Relaxed structures from a DFT study of the gas-phase protolysis AlF3 + CH3OH → Al(CH3O)F2 + HF

They can include metastable forms and fragments. Learned potentials proposed many of the starting structures.

A free molecule (1 Al, 1 C, 2 F, 3 H and 1 O atoms, singlet), relaxed in ωB97X-D3(BJ):
8
pbc="F F F"
Al 1.388 0.091 0.674
C -1.179 -0.148 -0.487
H -1.426 -1.044 -1.081
H -0.872 0.654 -1.181
H -2.09 0.178 0.04
O -0.171 -0.459 0.452
F 2.297 -0.484 1.913
F 2.053 1.213 -0.33

The reactants' complex (1 Al, 1 C, 3 F, 4 H and 1 O atoms, singlet), relaxed in ωB97X-D3(BJ):
10
pbc="F F F"
Al -0.702 -1.193 0.636
F -0.931 -1.192 2.28
F 0.292 -2.324 -0.057
F -2.002 -0.732 -0.294
C 0.644 0.917 -0.813
H 0.953 0.068 -1.435
H -0.272 1.367 -1.22
H 1.459 1.65 -0.748
O 0.388 0.373 0.506
H 0.172 1.065 1.145
